Relaxed structures from a DFT study of HBr adsorbed on bare β-Ga2O3(010)

They can include metastable forms and reference structures, such as a clean host or a free molecule. Learned potentials proposed many of the starting structures, and made any amorphous part.

A slab (BrGa48HO72), relaxed in r2SCAN+rVV10 with the first 40 atoms held:
122
Lattice="11.595 0 0 -2.9132 11.8541 0 0 0 25" pbc="T T F"
O 1.456 0.069 5.014
O 7.253 0.069 5.014
O 1.499 3.641 5.036
O 7.296 3.641 5.036
O 4.134 3.983 5
O 9.931 3.983 5
O -1.263 7.878 5.001
O 4.535 7.878 5.001
O 1.372 8.219 5.035
O 7.17 8.219 5.035
O 1.415 11.791 5.014
O 7.213 11.791 5.014
Ga 1.415 1.8 5.404
Ga 7.213 1.8 5.404
Ga -0.049 4.481 5.366
Ga 5.748 4.481 5.366
Ga 2.92 7.38 5.366
Ga 8.718 7.38 5.366
Ga 1.456 10.06 5.404
Ga 7.253 10.06 5.404
Ga 4.34 0.983 6.488
Ga 10.137 0.983 6.488
Ga 3.006 4.064 6.47
Ga 8.803 4.064 6.47
Ga -0.135 7.796 6.471
Ga 5.663 7.796 6.471
Ga -1.469 10.877 6.488
Ga 4.329 10.877 6.488
O 0.099 5.854 6.574
O 5.896 5.854 6.574
O 2.772 6.006 6.574
O 8.57 6.006 6.574
O 0.068 2.008 6.723
O 5.866 2.008 6.723
O 2.818 2.07 6.684
O 8.616 2.07 6.684
O 0.053 9.79 6.684
O 5.85 9.79 6.684
O 2.803 9.852 6.723
O 8.6 9.852 6.723
O 4.196 4.077 8.042
O 4.492 7.799 8.048
O 4.292 0.028 8.117
O 7.285 0.009 8.091
O 1.573 3.878 8.103
O 7.338 3.873 8.14
O 9.977 4.073 8.065
O -1.319 7.761 8.057
O 1.302 7.981 8.113
O -1.426 11.839 8.118
O 7.183 11.841 8.061
Ga 1.349 1.892 8.216
Ga 0.012 4.905 8.184
Ga 5.803 4.939 8.196
Ga 8.669 6.898 8.215
Ga 2.867 6.965 8.177
O 7.139 7.984 8.157
Ga 7.114 1.901 8.265
Ga 7.356 9.947 8.268
Ga 1.534 9.972 8.251
Ga 10.15 0.996 9.546
Ga 8.775 3.97 9.54
Ga 3.006 4.061 9.513
Ga -0.122 7.816 9.536
Ga 5.666 7.891 9.544
O 2.784 2.064 9.65
O 8.614 2.063 9.616
O 0.099 9.792 9.649
O 5.885 9.834 9.645
Ga 4.343 10.877 9.618
Ga 4.321 0.984 9.682
O 0.155 1.903 9.722
O -0.011 5.878 9.714
O 8.638 5.863 9.737
O 2.836 5.958 9.682
O 5.869 5.981 9.687
O 2.732 10.005 9.74
Ga -1.429 10.851 9.675
O 5.935 1.845 9.775
O 8.508 10.08 9.787
O 4.259 4.001 11.003
O -1.384 7.876 11.014
O 7.221 3.833 11.147
O 1.502 3.893 11.059
O 4.439 7.944 11.078
O 1.374 7.952 11.068
O 7.217 8.07 11.139
O 10.075 0.219 11.241
Ga 1.456 1.91 11.195
O 10.049 3.733 11.232
O 4.447 11.838 11.247
O 4.212 0.016 11.27
Ga -0.039 4.917 11.315
Ga 5.756 5.021 11.281
Ga 2.908 6.915 11.297
Ga 8.677 6.924 11.296
Ga 1.564 9.938 11.341
O -1.359 11.852 11.262
Ga 7.487 10.082 11.445
Ga 6.866 1.868 11.473
Ga 10.024 1.816 12.138
Ga 2.947 4.147 12.334
Ga -0.061 7.697 12.34
Ga 5.802 7.784 12.379
Ga 4.337 10.448 12.438
Ga 8.549 4.174 12.453
O 2.773 2.334 12.631
O 0.08 9.501 12.648
O 0.135 2.107 12.734
Ga -1.326 10.661 12.717
Ga 4.161 1.118 12.774
O 2.895 5.864 12.769
O 8.689 5.893 12.781
O -0.018 5.971 12.772
O 5.843 6.046 12.767
O 5.909 9.63 12.751
O 2.745 9.87 12.785
O 5.755 1.862 12.916
O 8.483 2.358 12.887
O 8.632 10.038 12.87
H 0.486 1.692 13.531
Br 2.796 0.016 14.548

A slab (BrGa48HO72), relaxed in r2SCAN+rVV10 with the first 40 atoms held:
122
Lattice="11.595 0 0 -2.9132 11.8541 0 0 0 25" pbc="T T F"
O 1.456 0.069 5.014
O 7.253 0.069 5.014
O 1.499 3.641 5.036
O 7.296 3.641 5.036
O 4.134 3.983 5
O 9.931 3.983 5
O -1.263 7.878 5.001
O 4.535 7.878 5.001
O 1.372 8.219 5.035
O 7.17 8.219 5.035
O 1.415 11.791 5.014
O 7.213 11.791 5.014
Ga 1.415 1.8 5.404
Ga 7.213 1.8 5.404
Ga -0.049 4.481 5.366
Ga 5.748 4.481 5.366
Ga 2.92 7.38 5.366
Ga 8.718 7.38 5.366
Ga 1.456 10.06 5.404
Ga 7.253 10.06 5.404
Ga 4.34 0.983 6.488
Ga 10.137 0.983 6.488
Ga 3.006 4.064 6.47
Ga 8.803 4.064 6.47
Ga -0.135 7.796 6.471
Ga 5.663 7.796 6.471
Ga -1.469 10.877 6.488
Ga 4.329 10.877 6.488
O 0.099 5.854 6.574
O 5.896 5.854 6.574
O 2.772 6.006 6.574
O 8.57 6.006 6.574
O 0.068 2.008 6.723
O 5.866 2.008 6.723
O 2.818 2.07 6.684
O 8.616 2.07 6.684
O 0.053 9.79 6.684
O 5.85 9.79 6.684
O 2.803 9.852 6.723
O 8.6 9.852 6.723
O 1.492 0.012 8.081
O 4.297 0.003 8.079
O 7.289 0.012 8.087
O 10.086 0.006 8.073
O 1.56 3.883 8.144
O 7.347 3.885 8.13
O 4.165 4.072 8.096
O 9.97 4.072 8.085
O -1.315 7.774 8.065
O 4.498 7.791 8.059
O 1.308 7.967 8.113
O 7.123 7.973 8.138
Ga 1.341 1.926 8.23
Ga 7.121 1.914 8.242
Ga 0.007 4.914 8.198
Ga 5.782 4.923 8.204
Ga 2.875 6.943 8.184
Ga 8.669 6.913 8.208
Ga 1.543 9.944 8.239
Ga 7.342 9.948 8.244
Ga 4.336 1.008 9.587
Ga 10.144 1.018 9.565
Ga 3.01 4.048 9.647
Ga 8.76 4.015 9.564
Ga -0.123 7.824 9.554
Ga 5.687 7.844 9.557
O 0.102 9.796 9.63
Ga -1.446 10.829 9.575
Ga 4.348 10.851 9.598
O 0.169 1.878 9.747
O 5.935 1.892 9.736
O 2.783 2.055 9.65
O 8.577 2.072 9.672
O -0.012 5.898 9.73
O 2.81 5.947 9.693
O 5.821 5.924 9.721
O 8.655 5.912 9.743
O 5.916 9.843 9.665
O 2.745 9.976 9.714
O 8.505 10.043 9.74
O 4.427 7.974 11.043
O 7.263 3.882 11.129
O -1.388 7.971 11.068
O 1.351 8.011 11.075
O 7.155 8.037 11.09
O 4.261 0.033 11.167
O 10.07 0.224 11.242
Ga 1.481 1.824 11.236
O 1.502 3.849 11.181
O 10.079 3.761 11.226
O 4.18 3.949 11.208
O -1.352 11.747 11.192
O 4.463 11.816 11.202
Ga 7.071 1.89 11.342
Ga -0.015 4.927 11.33
Ga 5.695 4.973 11.344
Ga 2.899 6.947 11.271
Ga 8.669 6.969 11.312
Ga 1.571 9.976 11.308
Ga 7.331 10.068 11.336
Ga 10.111 1.797 12.207
Ga 4.381 1.361 12.435
Ga -0.029 7.731 12.386
Ga 5.75 7.768 12.381
Ga -1.496 10.379 12.407
Ga 4.297 10.476 12.443
Ga 8.597 4.205 12.453
O 2.805 2.115 12.606
Ga 2.77 4.169 12.657
O 2.948 5.971 12.736
O 5.844 9.619 12.731
O 0.217 1.808 12.792
O 5.984 1.865 12.829
O 8.726 5.926 12.782
O -0.007 6.007 12.768
O 5.886 6.047 12.784
O 0.059 9.565 12.758
O 2.693 9.933 12.783
O 8.478 9.911 12.774
O 8.562 2.387 12.875
H 0.543 2.411 13.509
Br 1.693 3.864 14.781

A slab (BrGa48HO72), relaxed in r2SCAN+rVV10 with the first 40 atoms held:
122
Lattice="11.595 0 0 -2.9132 11.8541 0 0 0 25" pbc="T T F"
O 1.456 0.069 5.014
O 7.253 0.069 5.014
O 1.499 3.641 5.036
O 7.296 3.641 5.036
O 4.134 3.983 5
O 9.931 3.983 5
O -1.263 7.878 5.001
O 4.535 7.878 5.001
O 1.372 8.219 5.035
O 7.17 8.219 5.035
O 1.415 11.791 5.014
O 7.213 11.791 5.014
Ga 1.415 1.8 5.404
Ga 7.213 1.8 5.404
Ga -0.049 4.481 5.366
Ga 5.748 4.481 5.366
Ga 2.92 7.38 5.366
Ga 8.718 7.38 5.366
Ga 1.456 10.06 5.404
Ga 7.253 10.06 5.404
Ga 4.34 0.983 6.488
Ga 10.137 0.983 6.488
Ga 3.006 4.064 6.47
Ga 8.803 4.064 6.47
Ga -0.135 7.796 6.471
Ga 5.663 7.796 6.471
Ga -1.469 10.877 6.488
Ga 4.329 10.877 6.488
O 0.099 5.854 6.574
O 5.896 5.854 6.574
O 2.772 6.006 6.574
O 8.57 6.006 6.574
O 0.068 2.008 6.723
O 5.866 2.008 6.723
O 2.818 2.07 6.684
O 8.616 2.07 6.684
O 0.053 9.79 6.684
O 5.85 9.79 6.684
O 2.803 9.852 6.723
O 8.6 9.852 6.723
O 9.973 4.062 8.048
O -1.325 7.783 8.043
O 4.296 0.021 8.118
O 7.282 0.019 8.061
O 1.568 3.879 8.114
O 4.189 4.099 8.057
O 4.489 7.787 8.066
O 1.298 7.982 8.103
O 7.127 7.987 8.14
O -1.422 11.832 8.117
O 7.18 11.851 8.091
O 7.326 3.877 8.158
Ga 0.004 4.894 8.178
Ga 5.796 4.962 8.215
Ga 8.663 6.92 8.196
Ga 2.859 6.955 8.184
Ga 1.522 9.968 8.216
Ga 1.336 1.888 8.251
Ga 7.11 1.913 8.268
Ga 7.352 9.959 8.266
Ga 2.992 4.044 9.535
Ga 8.799 3.969 9.543
Ga -0.136 7.8 9.514
Ga 5.691 7.89 9.541
Ga 4.316 10.864 9.546
Ga 10.122 0.983 9.618
O 8.58 2.026 9.645
O 2.771 2.068 9.65
O 0.087 9.796 9.65
O 5.852 9.797 9.616
Ga 4.3 1.009 9.675
O 0.138 1.855 9.741
O 0.034 5.902 9.682
O 8.596 5.88 9.687
O 2.882 5.982 9.714
O 5.827 5.997 9.737
O 2.716 9.957 9.723
Ga -1.451 10.876 9.683
O 5.957 1.781 9.786
O 8.531 10.015 9.775
O 4.253 3.984 11.014
O -1.389 7.86 11.004
O 7.247 3.79 11.14
O 1.495 3.907 11.068
O 10.026 3.915 11.078
O 1.368 7.966 11.059
O 7.244 8.027 11.147
O 10.019 0.022 11.247
O 4.416 8.127 11.231
Ga 1.416 9.95 11.196
O 4.39 11.642 11.241
O 4.229 0.009 11.263
Ga 1.306 1.922 11.341
Ga -0.038 4.945 11.297
Ga 5.788 4.936 11.296
Ga 8.709 6.84 11.281
Ga 2.91 6.943 11.314
O -1.342 11.844 11.271
Ga 6.977 1.778 11.445
Ga 7.6 9.992 11.475
Ga 4.443 10.044 12.136
Ga 2.931 4.164 12.341
Ga -0.077 7.714 12.334
Ga 10.128 1.412 12.438
Ga 8.662 4.076 12.379
Ga 5.916 7.687 12.454
O 2.789 2.36 12.649
O 0.098 9.527 12.632
Ga 4.195 1.201 12.716
O 2.737 9.752 12.737
O 0.125 1.991 12.785
O 8.556 2.229 12.75
O 8.623 5.814 12.767
O 2.887 5.89 12.772
O -0.025 5.997 12.769
O 5.776 5.967 12.781
Ga -1.29 10.742 12.775
O 5.833 1.824 12.87
O 5.983 9.503 12.888
O 8.711 9.998 12.917
H 2.388 10.172 13.533
Br 0.073 11.846 14.547

A slab (BrGa48HO72), relaxed in r2SCAN+rVV10 with the first 40 atoms held:
122
Lattice="11.595 0 0 -2.9132 11.8541 0 0 0 25" pbc="T T F"
O 1.456 0.069 5.014
O 7.253 0.069 5.014
O 1.499 3.641 5.036
O 7.296 3.641 5.036
O 4.134 3.983 5
O 9.931 3.983 5
O -1.263 7.878 5.001
O 4.535 7.878 5.001
O 1.372 8.219 5.035
O 7.17 8.219 5.035
O 1.415 11.791 5.014
O 7.213 11.791 5.014
Ga 1.415 1.8 5.404
Ga 7.213 1.8 5.404
Ga -0.049 4.481 5.366
Ga 5.748 4.481 5.366
Ga 2.92 7.38 5.366
Ga 8.718 7.38 5.366
Ga 1.456 10.06 5.404
Ga 7.253 10.06 5.404
Ga 4.34 0.983 6.488
Ga 10.137 0.983 6.488
Ga 3.006 4.064 6.47
Ga 8.803 4.064 6.47
Ga -0.135 7.796 6.471
Ga 5.663 7.796 6.471
Ga -1.469 10.877 6.488
Ga 4.329 10.877 6.488
O 0.099 5.854 6.574
O 5.896 5.854 6.574
O 2.772 6.006 6.574
O 8.57 6.006 6.574
O 0.068 2.008 6.723
O 5.866 2.008 6.723
O 2.818 2.07 6.684
O 8.616 2.07 6.684
O 0.053 9.79 6.684
O 5.85 9.79 6.684
O 2.803 9.852 6.723
O 8.6 9.852 6.723
O 4.201 4.076 8.046
O 9.993 4.052 8.044
O -1.32 7.78 8.05
O 4.486 7.786 8.049
O 4.302 0.03 8.117
O 7.288 0.012 8.081
O 10.084 0.008 8.094
O 1.573 3.873 8.108
O 7.353 3.869 8.15
O 1.301 7.982 8.105
O 7.128 7.989 8.142
O -1.422 11.833 8.12
Ga 1.337 1.886 8.246
Ga 7.106 1.906 8.234
Ga 0.022 4.904 8.179
Ga 5.807 4.939 8.199
Ga 8.665 6.928 8.201
Ga 2.859 6.954 8.183
Ga 1.529 9.97 8.242
Ga 7.359 9.959 8.27
Ga 3.006 4.036 9.525
Ga 8.829 4.001 9.525
Ga -0.124 7.821 9.528
Ga 5.664 7.875 9.537
Ga 10.132 0.985 9.621
O 5.885 9.801 9.627
Ga 4.343 10.832 9.572
Ga 4.303 1.02 9.664
O 0.136 1.87 9.736
O 8.563 2.042 9.69
O 2.768 2.069 9.655
O 0.026 5.904 9.687
O 2.856 5.948 9.691
O 8.61 5.889 9.703
O 5.868 5.971 9.701
O 0.11 9.799 9.66
O 2.735 9.971 9.721
Ga -1.423 10.863 9.685
O 5.938 1.851 9.752
O 8.532 10.047 9.783
O 4.272 3.986 11.016
O -1.384 7.862 11.013
O 1.503 3.895 11.076
O 10.033 3.9 11.078
O 1.377 7.953 11.067
O 4.446 7.964 11.098
O 4.275 0.034 11.25
O 7.232 3.805 11.192
O 7.237 8.039 11.161
O 4.439 11.768 11.208
O 10.026 0.072 11.258
Ga 7.128 1.829 11.251
Ga 1.312 1.922 11.33
Ga -0.025 4.947 11.297
Ga 5.777 4.992 11.288
Ga 2.912 6.918 11.297
Ga 8.698 6.875 11.3
Ga 1.553 9.932 11.314
O -1.316 11.851 11.276
Ga 7.526 10.005 11.45
Ga 2.941 4.159 12.333
Ga -0.06 7.708 12.341
Ga 10.146 1.458 12.444
Ga 8.686 4.116 12.378
Ga 5.82 7.74 12.395
Ga 4.345 10.328 12.359
O 0.071 9.517 12.633
Ga 4.087 1.054 12.749
O 2.832 2.354 12.655
Ga -1.332 10.682 12.732
O 5.834 1.725 12.811
O 0.145 2.028 12.789
O 8.548 2.257 12.785
O 8.662 5.838 12.785
O 2.9 5.876 12.772
O -0.013 5.986 12.771
O 5.822 6.007 12.783
O 5.919 9.578 12.784
O 2.726 9.885 12.769
O 8.638 10.035 12.906
H 6.237 2.042 13.626
Br 0.046 11.824 14.576
